Relaxed structures from a DFT study of a free-standing (010) film of 6 cation layers cut from monoclinic (P21/c) ZrO2; with 1 × (O replaced by 2 Cl) on each face per 27 Å² cell

They can include metastable forms, forms that only their symmetry keeps from distorting, and reference structures, such as a clean host or a free molecule. Many lattices were held, and may come from another functional. Learned potentials proposed many of the starting structures, and made any amorphous part.

A film (4 Cl, 22 O and 12 Zr atoms), relaxed in r2SCAN+rVV10:
38
Lattice="5.1297 0 0 0.84 5.2242 0 0 0 31.2" pbc="T T F"
Cl 5.141 2.243 6.997
Cl 3.677 5.045 7.108
O 1.054 4.466 8.553
Zr 1.183 0.811 8.66
Zr 4.463 3.69 9.326
O 5.138 1.836 9.938
O 2.41 0.082 10.195
O 2.854 2.755 10.438
O 5.418 4.353 10.987
Zr 3.869 1.131 11.468
Zr 2.116 4.098 11.885
O 0.558 0.894 12.449
O 3.253 2.502 12.971
O 3.661 5.125 13.003
O 0.981 3.49 13.502
Zr 1.661 1.511 14.072
Zr 4.322 3.713 14.506
O 5.034 1.75 15.098
O 2.333 0.099 15.538
O 2.753 2.712 15.661
O 5.453 4.362 16.102
Zr 3.902 1.102 16.693
Zr 2.082 4.124 17.126
O 0.561 0.879 17.698
O 3.242 2.515 18.196
O 3.674 5.115 18.229
O 0.98 3.508 18.75
Zr 1.697 1.487 19.315
Zr 4.291 3.745 19.731
O 5 1.743 20.214
O 2.435 0.145 20.763
O 2.832 2.696 21.005
O 5.56 4.451 21.261
Zr 4.046 1.081 21.875
Zr 1.605 3.426 22.538
O 0.637 1.857 22.647
Cl 3.259 2.436 24.091
Cl 5.565 4.858 24.203

A film (4 Cl, 22 O and 12 Zr atoms), relaxed in r2SCAN+rVV10:
38
Lattice="5.1297 0 0 0.84 5.2242 0 0 0 31.1" pbc="T T F"
Cl 5.246 2.595 7.014
Cl 3.121 0.304 7.305
O 2.506 3.218 8.182
Zr 1.652 1.642 8.843
Zr 4.135 3.686 9.141
O 5.016 1.892 9.817
O 2.301 0.075 10.203
O 2.703 2.617 10.521
O 5.507 4.438 10.661
Zr 3.879 1.055 11.409
Zr 2.047 4.125 11.839
O 0.504 0.855 12.449
O 3.648 5.103 12.933
O 3.241 2.486 12.957
O 0.908 3.459 13.384
Zr 1.66 1.512 14.021
Zr 4.291 3.69 14.458
O 5.051 1.777 15.094
O 2.308 0.088 15.476
O 2.728 2.7 15.624
O 5.471 4.389 16.006
Zr 3.871 1.078 16.643
Zr 2.08 4.124 17.079
O 0.488 0.847 17.716
O 3.661 5.098 18.143
O 3.228 2.491 18.167
O 0.924 3.468 18.651
Zr 1.626 1.513 19.261
Zr 4.299 3.667 19.691
O 5.087 1.826 20.439
O 2.283 0.005 20.579
O 2.721 2.687 20.897
O 5.436 4.505 21.283
Zr 3.714 1.074 21.959
Zr 2.072 4.255 22.257
O 2.086 0.606 22.918
Cl 3.541 2.916 23.795
Cl 5.666 5.207 24.086

A film (4 Cl, 22 O and 12 Zr atoms), relaxed in r2SCAN+rVV10:
38
Lattice="5.1297 0 0 0.84 5.2242 0 0 0 31.1" pbc="T T F"
Cl 5.147 2.255 6.981
Cl 3.685 5.062 7.087
O 1.06 4.475 8.529
Zr 1.19 0.819 8.643
Zr 4.47 3.693 9.301
O 5.144 1.841 9.921
O 2.414 0.081 10.174
O 2.857 2.753 10.413
O 5.424 4.355 10.96
Zr 3.872 1.127 11.445
Zr 2.122 4.092 11.862
O 0.558 0.884 12.43
O 3.255 2.493 12.951
O 3.664 5.117 12.981
O 0.979 3.475 13.468
Zr 1.658 1.502 14.048
Zr 4.33 3.7 14.488
O 5.043 1.75 15.092
O 2.323 0.087 15.515
O 2.754 2.7 15.651
O 5.476 4.372 16.056
Zr 3.88 1.079 16.675
Zr 2.102 4.12 17.107
O 0.51 0.855 17.732
O 3.245 2.491 18.198
O 3.677 5.099 18.178
O 0.946 3.473 18.69
Zr 1.64 1.513 19.29
Zr 4.316 3.667 19.725
O 5.101 1.821 20.468
O 2.296 0.003 20.612
O 2.737 2.684 20.931
O 5.448 4.5 21.319
Zr 3.728 1.072 21.996
Zr 2.087 4.252 22.287
O 2.103 0.6 22.953
Cl 3.554 2.914 23.829
Cl 5.683 5.205 24.119
